Relaxed point defects in Sc4SSe3Cl4 (P2/c)

Each is one defect in a periodic cell, named by the atoms that it adds and removes. Nearby atoms may have rearranged, and its site needn't be the most stable one. Unless it was free, the lattice is the bulk crystal's, which may come from another functional.

One Cl vacancy (Cl15S4Sc16Se12, charge +1), loosely relaxed in r2SCAN+rVV10:
47
Lattice="2.1719 7.3898 -6.087 2.1719 -7.3898 -6.087 -10.761 0 -6.0812" pbc="T T T"
Sc -5.966 -1.072 -15.187
Cl -4.908 -2.741 -13.67
Se -1.58 -0.886 -13.694
Se -4.869 0.852 -13.657
Sc -3.771 -1.102 -12.177
Sc -0.475 1.072 -12.21
Sc -7.059 -6.321 -12.091
Sc -7.059 1.035 -12.137
Cl -2.684 -2.783 -10.671
Se 0.596 -0.874 -10.687
S 3.801 0.75 -10.653
Se -2.679 0.872 -10.686
Cl 0.657 2.743 -10.704
Cl -5.99 -4.644 -10.592
Se -5.962 -0.901 -10.605
Cl -5.993 2.711 -10.625
Cl -2.649 4.613 -10.63
Se -5.93 6.518 -10.609
Sc -1.62 -1.092 -9.208
Sc 1.727 1.066 -9.207
Sc -4.859 -6.316 -9.088
Sc -4.807 1.09 -9.132
Sc -1.558 6.288 -9.118
Sc -8.008 -0.879 -8.901
Se -0.542 0.95 -7.715
Se -0.463 -6.536 -7.638
Cl -3.752 -4.637 -7.603
Cl 2.711 -4.648 -7.597
Cl -7.043 -2.704 -7.57
Cl -0.462 -2.699 -7.642
Se -3.753 -0.868 -7.604
S -10.186 -0.757 -7.59
S 2.681 -0.758 -7.621
Cl 2.714 2.742 -7.618
Cl -3.752 2.761 -7.605
Cl -0.421 4.645 -7.63
Se -6.96 0.957 -7.496
Sc 0.507 -0.882 -6.305
Sc -2.698 1.091 -6.079
Sc 0.632 6.316 -6.111
Sc -5.889 -1.091 -6.007
Se -1.542 -0.902 -4.608
S 1.629 0.594 -4.563
Cl -1.511 2.713 -4.585
Cl 1.629 4.621 -4.566
Se -4.825 0.868 -4.526
Sc -0.447 1.034 -3.075

One Cl vacancy (Cl15S4Sc16Se12, charge -1), relaxed in r2SCAN+rVV10:
47
Lattice="2.1719 7.3898 -6.087 2.1719 -7.3898 -6.087 -10.761 0 -6.0812" pbc="T T T"
S -6.946 0.755 -16.717
Sc -5.974 -1.032 -15.174
Cl -8.034 -4.675 -13.694
Cl -4.866 -2.734 -13.674
Se -1.593 -0.903 -13.697
Se -4.858 0.877 -13.659
Sc -7.056 0.996 -12.15
Sc -0.494 1.03 -12.192
Sc -7.061 -6.41 -12.132
Sc -3.783 -1.066 -12.15
Cl -2.693 -2.761 -10.658
Se 0.589 -0.931 -10.711
Se -2.675 0.902 -10.666
Cl 0.694 2.715 -10.72
Cl -6.036 -4.673 -10.575
Se -5.975 -0.934 -10.622
Cl -5.986 2.681 -10.628
Cl -2.639 4.637 -10.638
Se -5.929 6.456 -10.606
Sc -1.602 -1.038 -9.198
Sc 1.73 0.988 -9.206
Sc -4.857 -6.351 -9.126
Sc -4.85 1.019 -9.112
Sc -1.552 6.312 -9.107
Sc -8.007 -0.825 -8.898
Se -0.541 0.984 -7.734
Se -0.47 -6.505 -7.631
Cl -3.758 -4.664 -7.606
Cl -7.052 -2.677 -7.575
Cl -0.448 -2.679 -7.636
Se -3.757 -0.934 -7.616
S -10.2 -0.826 -7.639
S 2.685 -0.817 -7.593
Cl -3.741 2.741 -7.614
Cl 2.703 2.718 -7.613
Cl -0.454 4.647 -7.623
Se -6.94 1.002 -7.458
Sc 0.508 -0.833 -6.293
Sc -2.685 1.032 -6.117
Sc 0.67 6.372 -6.118
Sc -5.889 -1.036 -6.014
Se -1.552 -0.928 -4.601
S 1.628 0.656 -4.564
Cl -1.526 2.677 -4.585
Cl 1.626 4.641 -4.563
Se -4.811 0.891 -4.524
Sc -0.459 0.986 -3.069

One Cl vacancy (Cl15S4Sc16Se12, atomic moments summing to 0.7 μB), relaxed in r2SCAN+rVV10:
47
Lattice="2.1719 7.3898 -6.087 2.1719 -7.3898 -6.087 -10.761 0 -6.0812" pbc="T T T"
S -6.952 0.759 -16.72
Sc -5.974 -1.047 -15.182
Cl -8.036 -4.658 -13.699
Cl -4.884 -2.731 -13.673
Se -1.586 -0.884 -13.695
Se -4.863 0.869 -13.66
Sc -3.778 -1.08 -12.165
Sc -0.484 1.058 -12.194
Sc -7.065 -6.371 -12.124
Sc -7.055 1.019 -12.141
Cl -2.689 -2.767 -10.667
Se 0.592 -0.902 -10.7
Se -2.681 0.894 -10.676
Cl 0.676 2.731 -10.708
Cl -6.017 -4.661 -10.589
Se -5.967 -0.915 -10.618
Cl -5.991 2.699 -10.623
Cl -2.643 4.623 -10.632
Se -5.927 6.488 -10.606
Sc -1.612 -1.059 -9.209
Sc 1.731 1.028 -9.199
Sc -4.859 -6.326 -9.11
Sc -4.837 1.054 -9.118
Sc -1.558 6.303 -9.117
Sc -8.008 -0.845 -8.897
Se -0.546 0.965 -7.725
Se -0.47 -6.518 -7.635
Cl -3.755 -4.649 -7.604
Cl -7.043 -2.679 -7.565
Cl -0.457 -2.681 -7.644
Se -3.752 -0.898 -7.608
S -10.199 -0.801 -7.626
S 2.687 -0.789 -7.6
Cl -3.744 2.75 -7.611
Cl 2.7 2.731 -7.605
Cl -0.444 4.659 -7.621
Se -6.944 0.981 -7.466
Sc 0.509 -0.856 -6.3
Sc -2.687 1.065 -6.096
Sc 0.661 6.354 -6.113
Sc -5.885 -1.057 -6.004
Se -1.547 -0.91 -4.603
S 1.628 0.63 -4.566
Cl -1.515 2.695 -4.587
Cl 1.629 4.635 -4.564
Se -4.817 0.891 -4.523
Sc -0.452 1.012 -3.07

One Cl vacancy (Cl15S4Sc16Se12, charge +1), relaxed in HSE06:
47
Lattice="2.1719 7.3898 -6.087 2.1719 -7.3898 -6.087 -10.761 0 -6.0812" pbc="T T T"
Sc -5.966 -1.074 -15.175
Cl -4.898 -2.737 -13.666
Se -1.58 -0.868 -13.693
Se -4.866 0.85 -13.659
Cl -8.041 2.726 -13.698
Sc -3.774 -1.096 -12.173
Sc -0.475 1.075 -12.199
Sc -7.061 -6.322 -12.088
Sc -7.056 1.026 -12.135
Cl -2.688 -2.766 -10.662
Se 0.603 -0.867 -10.686
S 3.799 0.729 -10.652
Se -2.68 0.863 -10.677
Cl 0.66 2.74 -10.7
Cl -9.128 4.641 -10.653
Cl -6.004 -4.649 -10.586
Se -5.97 -0.902 -10.601
Cl -5.993 2.696 -10.621
Cl -2.652 4.627 -10.632
Se -5.934 6.524 -10.613
Sc -1.615 -1.088 -9.202
Sc 1.728 1.067 -9.208
Sc -4.858 -6.314 -9.098
Sc -4.815 1.079 -9.13
Sc -1.558 6.295 -9.125
Sc -7.995 -0.866 -8.888
Se -0.548 0.957 -7.731
Se -0.467 -6.539 -7.638
Cl -3.746 -4.653 -7.609
Cl 2.698 -4.662 -7.588
Cl -7.04 -2.696 -7.578
Cl -0.458 -2.692 -7.64
Se -3.75 -0.861 -7.605
S -10.176 -0.746 -7.593
S 2.672 -0.748 -7.617
Cl -3.747 2.735 -7.609
Cl -0.424 4.652 -7.645
Se -6.956 0.962 -7.478
Sc 0.492 -0.868 -6.319
Sc -2.689 1.081 -6.08
Sc 0.633 6.316 -6.126
Sc -5.89 -1.088 -6.013
Se -1.535 -0.901 -4.611
S 1.628 0.564 -4.563
Cl -1.518 2.698 -4.58
Se -4.825 0.861 -4.535
Sc -0.45 1.027 -3.073

One Cl vacancy (Cl15S4Sc16Se12, atomic moments summing to 0.7 μB), relaxed in HSE06:
47
Lattice="2.1719 7.3898 -6.087 2.1719 -7.3898 -6.087 -10.761 0 -6.0812" pbc="T T T"
S -6.939 0.754 -16.702
Sc -5.956 -1.056 -15.182
Cl -4.877 -2.722 -13.673
Se -1.596 -0.868 -13.697
Se -4.868 0.861 -13.656
Sc -7.051 -6.412 -12.162
Sc -3.792 -1.07 -12.156
Sc -0.496 1.058 -12.202
Sc -7.055 1.017 -12.135
Cl -2.688 -2.734 -10.653
Se 0.593 -0.877 -10.705
Se -2.676 0.871 -10.664
Cl 0.668 2.716 -10.705
Cl -6.046 -4.687 -10.57
Se -5.98 -0.919 -10.624
Cl -5.996 2.681 -10.619
Cl -2.644 4.65 -10.625
Cl -9.126 4.659 -10.649
Se -5.92 6.488 -10.604
Sc -1.593 -1.056 -9.197
Sc 1.745 1.031 -9.222
Sc -4.87 -6.316 -9.118
Sc -4.869 1.028 -9.114
Sc -1.559 6.305 -9.1
Sc -8.008 -0.815 -8.861
Se -0.538 0.973 -7.721
Se -0.472 -6.514 -7.637
Cl -3.758 -4.658 -7.613
Cl 2.711 -4.692 -7.621
Cl -7.031 -2.659 -7.564
Cl -0.445 -2.681 -7.636
Se -3.746 -0.888 -7.606
S 2.681 -0.768 -7.609
Cl -3.715 2.718 -7.634
Cl 2.703 2.708 -7.611
Cl -0.451 4.676 -7.617
Se -6.913 1.012 -7.429
Sc 0.5 -0.849 -6.309
Sc -2.696 1.068 -6.099
Sc 0.688 6.376 -6.126
Sc -5.886 -1.053 -6.009
Se -1.551 -0.908 -4.619
S 1.622 0.607 -4.574
Cl -1.526 2.678 -4.588
Se -4.808 0.875 -4.513
Sc -0.459 0.999 -3.074
S 0.541 -0.816 -1.568

One Cl vacancy (Cl15S4Sc16Se12, charge -1), relaxed in HSE06:
47
Lattice="2.1719 7.3898 -6.087 2.1719 -7.3898 -6.087 -10.761 0 -6.0812" pbc="T T T"
S -6.946 0.749 -16.715
Sc -5.974 -1.023 -15.172
Cl -8.044 -4.699 -13.687
Cl -4.861 -2.721 -13.677
Se -1.588 -0.882 -13.699
Se -4.859 0.878 -13.657
Sc -3.786 -1.058 -12.152
Sc -0.49 1.027 -12.179
Sc -7.063 -6.43 -12.134
Sc -7.056 0.986 -12.147
Cl -2.697 -2.737 -10.652
Se 0.592 -0.931 -10.714
Se -2.681 0.899 -10.665
Cl 0.701 2.706 -10.715
Cl -6.053 -4.687 -10.573
Se -5.98 -0.94 -10.625
Cl -5.984 2.661 -10.625
Cl -2.644 4.658 -10.636
Se -5.928 6.458 -10.603
Sc -1.595 -1.027 -9.2
Sc 1.731 0.975 -9.21
Sc -4.864 -6.352 -9.135
Sc -4.866 0.998 -9.108
Sc -1.545 6.323 -9.114
Sc -7.999 -0.801 -8.881
Se -0.543 0.985 -7.74
Se -0.475 -6.504 -7.633
Cl -3.753 -4.689 -7.609
Cl -7.048 -2.663 -7.579
Cl -0.448 -2.658 -7.634
Se -3.752 -0.932 -7.612
S 2.686 -0.808 -7.59
Cl -3.734 2.705 -7.62
Cl 2.701 2.693 -7.616
Cl -0.457 4.667 -7.626
Se -6.933 1.017 -7.431
Sc 0.509 -0.821 -6.3
Sc -2.678 1.02 -6.112
Sc 0.677 6.387 -6.124
Sc -5.895 -1.028 -6.018
Se -1.542 -0.932 -4.613
S 1.628 0.636 -4.565
Cl -1.532 2.662 -4.583
Cl 1.63 4.665 -4.567
Se -4.813 0.888 -4.527
Sc -0.461 0.974 -3.071
S 0.559 -0.824 -1.567
